Relaxed structures: Na(110) on LaAlO3(11−20) (rhombohedral perovskite structure)

The metal film is strained to fit the substrate, and the learned potential PET-MAD placed it. DFT then relaxed the substrate's upper half and the film's two nearest planes, with the rest of the film rigid.

The strained film alone (24 Na atoms), relaxed in r2SCAN+rVV10:
24
Lattice="-7.5637 0 0 0.0272 -10.6871 0 0 0 31.7889" pbc="T T F"
Na -5.142 -1.894 17.436
Na -1.447 -1.882 17.422
Na -6.101 -8.866 17.48
Na -2.23 -8.879 17.507
Na -3.704 -5.42 17.513
Na -7.467 -5.308 17.517
Na -7.394 -0.179 20.265
Na -3.613 -0.152 20.28
Na -4.71 -7.282 20.378
Na -0.92 -7.252 20.378
Na -6.019 -3.719 20.384
Na -2.251 -3.719 20.369
Na -5.924 -9.119 23.256
Na -2.142 -9.119 23.256
Na -7.193 -5.557 23.256
Na -3.411 -5.557 23.256
Na -4.681 -1.994 23.256
Na -0.899 -1.994 23.256
Na -4.668 -7.338 26.232
Na -0.886 -7.338 26.232
Na -5.937 -3.776 26.232
Na -2.155 -3.776 26.232
Na -7.207 -0.213 26.232
Na -3.425 -0.213 26.232

The substrate's slab alone (16 Al, 16 La and 48 O atoms), relaxed in r2SCAN+rVV10:
80
Lattice="-7.5637 0 0 0.0272 -10.6871 0 0 0 31.7889" pbc="T T F"
O -3.779 -9.016 5.5
O -7.526 -7.019 5.5
O -3.793 -3.673 5.5
O -7.539 -1.675 5.5
La -1.871 -8.017 6.418
O -1.878 -5.346 6.412
La -1.884 -2.674 6.418
O -1.891 -0.002 6.412
La -5.652 -8.018 6.457
O -5.66 -5.345 6.539
La -5.666 -2.674 6.457
O -5.673 -0.001 6.539
Al -3.737 -10.471 6.594
Al -0.005 -5.563 6.594
Al -3.751 -5.128 6.594
Al -0.018 -0.22 6.594
O -0.029 -9.258 7.616
O -3.713 -6.776 7.615
O -0.043 -3.914 7.616
O -3.727 -1.433 7.615
O -3.692 -9.49 8.091
O -0.05 -6.543 8.091
O -3.705 -4.147 8.091
O -0.064 -1.2 8.091
O -5.653 -8.016 9.063
O -5.666 -2.672 9.063
Al -7.531 -8.022 9.187
Al -3.774 -8.01 9.187
La -5.66 -5.345 9.209
La -1.877 -5.345 9.22
Al -7.544 -2.679 9.187
Al -3.788 -2.667 9.187
La -5.673 -0.001 9.209
La -1.891 -0.001 9.22
O -1.871 -8.016 9.293
O -1.885 -2.672 9.293
O -7.434 -9.426 10.464
O -3.871 -6.605 10.464
O -7.448 -4.082 10.464
O -3.884 -1.261 10.464
O -3.864 -9.277 10.614
O -7.441 -6.754 10.614
O -3.878 -3.933 10.614
O -7.455 -1.411 10.614
O -1.878 -5.344 11.786
O -1.891 -0.001 11.786
Al -3.768 -10.682 11.891
La -5.653 -8.017 11.869
La -1.871 -8.017 11.858
Al -7.537 -5.35 11.891
Al -3.781 -5.338 11.891
La -5.666 -2.673 11.869
La -1.885 -2.673 11.858
Al -7.551 -0.007 11.891
O -5.659 -5.344 12.015
O -5.673 0 12.015
O -0.044 -9.214 12.986
O -3.699 -6.819 12.986
O -0.057 -3.871 12.986
O -3.712 -1.475 12.986
O -3.706 -9.448 13.462
O -0.035 -6.585 13.463
O -3.72 -4.104 13.462
O -0.049 -1.242 13.463
Al 0.002 -8.235 14.483
O -5.653 -8.018 14.538
Al -3.744 -7.799 14.483
Al -0.012 -2.891 14.483
O -5.666 -2.674 14.538
Al -3.758 -2.455 14.483
La -5.66 -5.345 14.621
La -5.673 -0.001 14.621
O -1.871 -8.016 14.664
La -1.878 -5.346 14.659
O -1.885 -2.672 14.664
La -1.891 -0.002 14.659
O -7.52 -9.69 15.577
O -3.786 -6.345 15.577
O -7.534 -4.346 15.577
O -3.8 -1.001 15.577

The strained film alone (24 Na atoms), relaxed in r2SCAN+rVV10:
24
Lattice="-7.5637 0 0 0.0272 -10.6871 0 0 0 31.7889" pbc="T T F"
Na -5.18 -9.501 17.7
Na -1.398 -9.501 17.7
Na -6.45 -5.939 17.7
Na -2.668 -5.939 17.7
Na -3.938 -2.376 17.7
Na -0.156 -2.376 17.7
Na -3.929 -7.72 20.546
Na -0.148 -7.72 20.546
Na -5.199 -4.158 20.546
Na -1.417 -4.158 20.546
Na -6.469 -0.596 20.546
Na -2.687 -0.596 20.546
Na -5.183 -9.5 23.499
Na -1.401 -9.5 23.499
Na -6.453 -5.938 23.499
Na -2.671 -5.938 23.499
Na -3.941 -2.375 23.499
Na -0.159 -2.375 23.499
Na -3.927 -7.719 26.476
Na -0.145 -7.719 26.476
Na -5.197 -4.156 26.476
Na -1.415 -4.156 26.476
Na -6.466 -0.594 26.476
Na -2.684 -0.594 26.476
